Relaxed structures from a DFT study of Sb on Se's site in free-standing monolayer InSe

They can include metastable forms and reference structures, such as a clean host or a free molecule. Learned potentials proposed many of the starting structures, and made any amorphous part.

A slab (In72SbSe71, charge +1), relaxed in rev-vdW-DF2:
144
Lattice="24.2958 0 0 -12.1479 21.0408 0 0 0 21" pbc="T T F"
Se 8.105 2.331 7.793
Se 12.147 2.331 7.782
Se 16.189 2.33 7.792
Se 6.078 5.847 7.794
Se 10.124 5.843 7.779
Se 14.171 5.843 7.779
Se 18.217 5.847 7.793
Se 0 9.349 7.824
Se -4.047 9.361 7.793
Se 4.046 9.361 7.794
Se 8.097 9.353 7.78
Se 12.147 9.351 7.769
Se 16.197 9.353 7.779
Se -6.069 12.861 7.782
Se -2.023 12.856 7.801
Se 2.022 12.855 7.802
Se 6.068 12.861 7.783
Se 10.121 12.858 7.779
Se 14.174 12.857 7.779
Se -8.09 16.362 7.792
Se -4.05 16.367 7.8
Se 0 16.364 7.793
Se 4.049 16.367 7.801
Se 8.089 16.362 7.793
Se 12.147 16.36 7.794
Se -6.077 19.873 7.822
Se -2.028 19.871 7.801
Se 2.027 19.871 7.8
Se 6.075 19.873 7.822
Se 4.065 2.332 7.897
Se 20.23 2.331 7.893
Se -2.028 5.862 7.895
Se 2.027 5.861 7.898
Se -10.11 19.86 7.892
Se 10.109 19.86 7.892
Se -0.001 2.337 8.091
In 8.11 0.002 9.101
In 12.147 0 9.085
In 16.185 0.001 9.101
In 6.134 3.532 9.111
In 10.134 3.51 9.073
In 14.16 3.51 9.073
In 18.162 3.531 9.109
In 8.113 7.022 9.076
In 12.148 7.019 9.065
In 16.182 7.022 9.075
In 4.101 7.052 9.111
In 20.194 7.052 9.11
In -2.033 10.53 9.102
In 2.032 10.529 9.103
In 6.082 10.528 9.074
In 10.128 10.517 9.066
In 14.167 10.517 9.065
In 18.212 10.528 9.073
In -4.05 14.027 9.085
In 0 14.031 9.09
In 4.049 14.027 9.086
In 8.096 14.015 9.073
In 12.147 14.009 9.075
In 16.199 14.015 9.073
In -6.07 17.522 9.101
In -2.021 17.531 9.089
In 2.02 17.531 9.089
In 6.069 17.522 9.101
In 10.114 17.47 9.11
In 14.18 17.47 9.11
In 2.098 3.549 9.188
In 22.194 3.55 9.186
In -0.001 7.057 9.163
In -8.063 21.018 9.161
In 8.062 21.019 9.16
In 12.147 20.951 9.185
In 8.119 0 11.91
In 12.148 -0.001 11.892
In 16.176 0 11.909
In 6.184 3.538 11.91
In 10.149 3.513 11.881
In 14.146 3.513 11.88
In 18.112 3.537 11.908
In 8.125 7.029 11.885
In 12.148 7.022 11.872
In 16.17 7.029 11.884
In 4.132 7.093 11.91
In 20.164 7.092 11.909
In -2.036 10.538 11.911
In 2.035 10.538 11.911
In 6.092 10.54 11.882
In 10.13 10.516 11.873
In 14.165 10.516 11.872
In 18.203 10.54 11.881
In -4.049 14.027 11.892
In -0.001 14.035 11.896
In 4.048 14.027 11.893
In 8.091 14.001 11.881
In 12.148 13.996 11.884
In 16.204 14.001 11.88
In 10.095 17.424 11.909
In 14.2 17.425 11.909
In -6.064 17.516 11.909
In -2.019 17.53 11.895
In 2.018 17.53 11.895
In 6.063 17.516 11.909
In -0.001 7.06 11.964
In 12.147 20.822 12.049
In -8.06 21.017 11.963
In 8.059 21.017 11.962
In 2.213 3.616 12.056
In 22.081 3.616 12.051
Sb -0.002 2.337 13.11
Se 4.2 2.335 13.23
Se 8.159 2.335 13.207
Se 12.148 2.336 13.183
Se 16.136 2.335 13.206
Se 20.096 2.336 13.23
Se 10.136 5.848 13.172
Se 14.159 5.848 13.171
Se 6.112 5.867 13.206
Se 18.183 5.866 13.204
Se -2.1 5.975 13.231
Se 2.098 5.976 13.231
Se -4.078 9.405 13.207
Se -0.001 9.397 13.222
Se 4.077 9.406 13.208
Se 8.108 9.361 13.172
Se 12.148 9.351 13.17
Se 16.187 9.361 13.172
Se 10.12 12.845 13.172
Se 14.175 12.845 13.172
Se -6.073 12.859 13.183
Se -2.025 12.872 13.191
Se 2.024 12.872 13.191
Se 6.072 12.859 13.184
Se -8.066 16.314 13.206
Se 8.065 16.314 13.207
Se 12.147 16.321 13.204
Se -4.038 16.358 13.19
Se -0.001 16.365 13.192
Se 4.037 16.359 13.191
Se -10.049 19.743 13.231
Se 10.047 19.743 13.231
Se -6.036 19.849 13.22
Se 6.035 19.849 13.22
Se -2.013 19.864 13.19
Se 2.013 19.864 13.19

A slab (In72SbSe71, net moment 1 μB), relaxed in rev-vdW-DF2:
144
Lattice="24.2958 0 0 -12.1479 21.0408 0 0 0 21" pbc="T T F"
Se 8.1 2.333 7.691
Se 12.148 2.333 7.68
Se 16.195 2.333 7.691
Se 6.071 5.843 7.696
Se 10.122 5.844 7.677
Se 14.173 5.844 7.677
Se 18.224 5.844 7.696
Se 0 9.339 7.724
Se -4.046 9.355 7.691
Se 4.046 9.355 7.692
Se 8.097 9.351 7.677
Se 12.148 9.352 7.67
Se 16.198 9.351 7.677
Se -6.07 12.861 7.68
Se -2.023 12.855 7.698
Se 2.022 12.855 7.698
Se 6.069 12.861 7.68
Se 10.122 12.86 7.677
Se 14.173 12.86 7.677
Se -8.094 16.366 7.691
Se -4.051 16.368 7.698
Se 0 16.365 7.694
Se 4.051 16.368 7.698
Se 8.093 16.366 7.692
Se 12.148 16.368 7.696
Se -6.085 19.878 7.724
Se -2.028 19.872 7.697
Se 2.028 19.872 7.698
Se 6.085 19.878 7.724
Se 4.041 2.338 7.77
Se 20.255 2.339 7.771
Se -2.021 5.837 7.771
Se 2.021 5.838 7.77
Se -10.128 19.878 7.77
Se 10.128 19.879 7.77
Se 0 2.338 7.963
In 8.101 0.002 8.996
In 12.148 0.001 8.981
In 16.194 0.002 8.996
In 6.097 3.514 9.001
In 10.128 3.507 8.97
In 14.167 3.508 8.97
In 18.198 3.515 9
In 4.068 7.031 9.001
In 8.103 7.016 8.972
In 12.148 7.016 8.963
In 16.192 7.016 8.973
In 20.228 7.031 9
In -6.077 10.525 8.97
In -2.028 10.522 8.996
In 2.028 10.522 8.996
In 6.077 10.525 8.97
In 10.125 10.52 8.963
In 14.171 10.52 8.963
In -8.097 14.023 8.97
In -4.05 14.027 8.981
In 0 14.029 8.986
In 4.05 14.027 8.981
In 8.096 14.022 8.97
In 12.148 14.022 8.973
In -6.075 17.531 8.996
In -2.024 17.533 8.986
In 2.023 17.533 8.986
In 6.074 17.53 8.996
In 10.118 17.509 9
In 14.178 17.51 9.001
In 2.08 3.539 9.133
In 22.217 3.538 9.134
In 0 7.022 9.051
In -8.092 21.037 9.051
In 8.091 21.036 9.051
In 12.148 20.977 9.134
In 8.111 0.001 11.804
In 12.148 0.001 11.788
In 16.185 0.001 11.804
In 6.138 3.519 11.803
In 10.141 3.51 11.776
In 14.154 3.51 11.777
In 18.157 3.52 11.802
In 8.112 7.022 11.78
In 12.148 7.018 11.769
In 16.183 7.022 11.78
In 4.092 7.063 11.803
In 20.203 7.063 11.802
In -2.032 10.53 11.804
In 2.032 10.53 11.804
In 6.085 10.535 11.776
In 10.127 10.518 11.769
In 14.168 10.518 11.769
In 18.21 10.535 11.777
In -4.05 14.027 11.788
In 0 14.031 11.793
In 4.049 14.027 11.789
In 8.092 14.011 11.777
In 12.148 14.012 11.78
In 16.203 14.011 11.776
In -6.069 17.523 11.804
In -2.021 17.532 11.792
In 2.021 17.532 11.793
In 6.069 17.523 11.804
In 10.102 17.473 11.802
In 14.193 17.473 11.803
In 0 7.03 11.857
In -8.084 21.033 11.857
In 8.084 21.032 11.857
In 2.105 3.553 11.974
In 22.19 3.554 11.976
In 12.148 20.949 11.975
Se 4.174 2.335 13.14
Se 8.147 2.338 13.094
Se 12.147 2.338 13.078
Se 16.149 2.339 13.094
Se 20.12 2.335 13.139
Se 10.133 5.848 13.066
Se 14.162 5.848 13.066
Se 6.101 5.86 13.088
Se 18.195 5.86 13.089
Se -2.085 5.955 13.139
Se 2.085 5.954 13.14
Se -4.074 9.393 13.094
Se 0 9.388 13.106
Se 4.074 9.393 13.094
Se 8.106 9.359 13.066
Se 12.148 9.352 13.063
Se 16.189 9.359 13.066
Se 10.121 12.848 13.066
Se 14.175 12.848 13.066
Se -6.074 12.859 13.078
Se -2.026 12.87 13.085
Se 2.025 12.87 13.085
Se 6.074 12.858 13.078
Se -8.075 16.323 13.094
Se 8.075 16.323 13.094
Se 12.148 16.334 13.088
Se -4.04 16.359 13.085
Se 0 16.365 13.085
Se 4.039 16.359 13.085
Se -10.058 19.765 13.14
Se 10.058 19.765 13.139
Se -6.043 19.854 13.106
Se -2.015 19.867 13.085
Se 2.014 19.867 13.085
Se 6.043 19.854 13.106
Sb 0 2.338 13.33

A slab (In72SbSe71, charge -1), relaxed in rev-vdW-DF2:
144
Lattice="24.2958 0 0 -12.1479 21.0408 0 0 0 21" pbc="T T F"
Se 8.092 2.336 7.508
Se 12.148 2.335 7.499
Se 16.204 2.336 7.508
Se 6.066 5.839 7.509
Se 10.121 5.843 7.497
Se 14.175 5.843 7.497
Se 18.23 5.839 7.512
Se -4.045 9.346 7.506
Se 0 9.332 7.532
Se 4.044 9.346 7.506
Se 8.096 9.349 7.495
Se 16.199 9.349 7.496
Se 12.148 9.351 7.491
Se -6.072 12.859 7.497
Se -2.023 12.854 7.509
Se 2.023 12.854 7.509
Se 6.071 12.86 7.496
Se 10.124 12.861 7.496
Se 14.172 12.861 7.496
Se -8.1 16.372 7.508
Se -4.053 16.369 7.512
Se 0 16.365 7.51
Se 4.052 16.369 7.511
Se 8.1 16.372 7.507
Se 12.148 16.374 7.509
Se -6.091 19.881 7.53
Se -2.03 19.873 7.512
Se 2.029 19.873 7.511
Se 6.091 19.881 7.532
Se 4.012 2.347 7.58
Se 20.284 2.348 7.575
Se -2.015 5.807 7.576
Se 2.014 5.807 7.576
Se -10.15 19.899 7.58
Se 10.149 19.899 7.582
Se -0.001 2.34 7.689
In 8.089 0.002 8.805
In 12.148 0.001 8.794
In 16.205 0.002 8.805
In 6.062 3.502 8.811
In 10.119 3.504 8.786
In 14.176 3.504 8.787
In 18.236 3.5 8.809
In -4.038 7.006 8.809
In 4.038 7.006 8.809
In 8.09 7.009 8.787
In 12.148 7.012 8.781
In 16.205 7.009 8.788
In -6.07 10.518 8.785
In -2.024 10.513 8.804
In 2.023 10.513 8.804
In 6.069 10.519 8.784
In 10.122 10.521 8.78
In 14.174 10.521 8.78
In -8.097 14.032 8.785
In -4.05 14.026 8.793
In 0 14.025 8.797
In 4.05 14.027 8.792
In 8.097 14.032 8.784
In 12.148 14.037 8.787
In -10.126 17.546 8.811
In -6.081 17.541 8.805
In -2.026 17.535 8.798
In 2.026 17.535 8.798
In 6.08 17.539 8.805
In 10.125 17.544 8.811
In 4.035 0.008 8.856
In 20.259 0.011 8.855
In 0 6.996 8.853
In -0.001 -0.001 9.003
In -2.028 3.509 9.002
In 2.026 3.509 9.003
In 8.1 0.002 11.612
In 12.148 0 11.6
In 16.194 0.001 11.612
In 6.089 3.504 11.613
In 10.13 3.505 11.591
In 14.166 3.505 11.592
In 18.206 3.503 11.612
In -4.054 7.029 11.611
In 4.054 7.028 11.611
In 8.096 7.012 11.593
In 12.148 7.014 11.587
In 16.199 7.012 11.594
In -6.076 10.526 11.59
In -2.028 10.522 11.61
In 2.028 10.522 11.61
In 6.076 10.526 11.589
In 10.124 10.52 11.585
In 14.172 10.519 11.586
In -8.094 14.022 11.59
In -4.05 14.026 11.599
In 0 14.028 11.603
In 4.049 14.027 11.599
In 8.094 14.023 11.589
In 12.148 14.03 11.593
In -10.114 17.522 11.613
In -6.076 17.531 11.612
In -2.024 17.534 11.604
In 2.024 17.533 11.604
In 6.076 17.531 11.612
In 10.114 17.523 11.614
In 4.047 0 11.664
In 20.25 0.001 11.663
In 0.001 7.009 11.661
In 0 0.092 11.828
In -1.94 3.458 11.829
In 1.941 3.462 11.829
Se 4.137 2.333 12.946
Se 8.131 2.339 12.897
Se 12.148 2.339 12.887
Se 16.165 2.339 12.897
Se 20.159 2.332 12.947
Se 10.128 5.847 12.877
Se 14.167 5.847 12.879
Se -2.063 5.924 12.947
Se 2.065 5.925 12.949
Se 6.088 5.854 12.895
Se 18.209 5.853 12.893
Se -4.067 9.379 12.896
Se 0 9.383 12.908
Se 4.067 9.379 12.895
Se 8.103 9.355 12.876
Se 12.148 9.351 12.876
Se 16.193 9.355 12.878
Se -6.074 12.857 12.885
Se -2.026 12.867 12.892
Se 2.026 12.867 12.892
Se 6.074 12.857 12.884
Se 10.122 12.852 12.876
Se 14.174 12.852 12.876
Se -8.084 16.335 12.896
Se 8.084 16.335 12.897
Se 12.147 16.348 12.897
Se -4.043 16.359 12.892
Se 0 16.365 12.893
Se 4.043 16.359 12.892
Se -10.075 19.797 12.949
Se 10.074 19.797 12.95
Se -6.046 19.856 12.913
Se -2.017 19.869 12.893
Se 2.016 19.868 12.893
Se 6.046 19.856 12.911
Sb 0.001 2.334 13.509
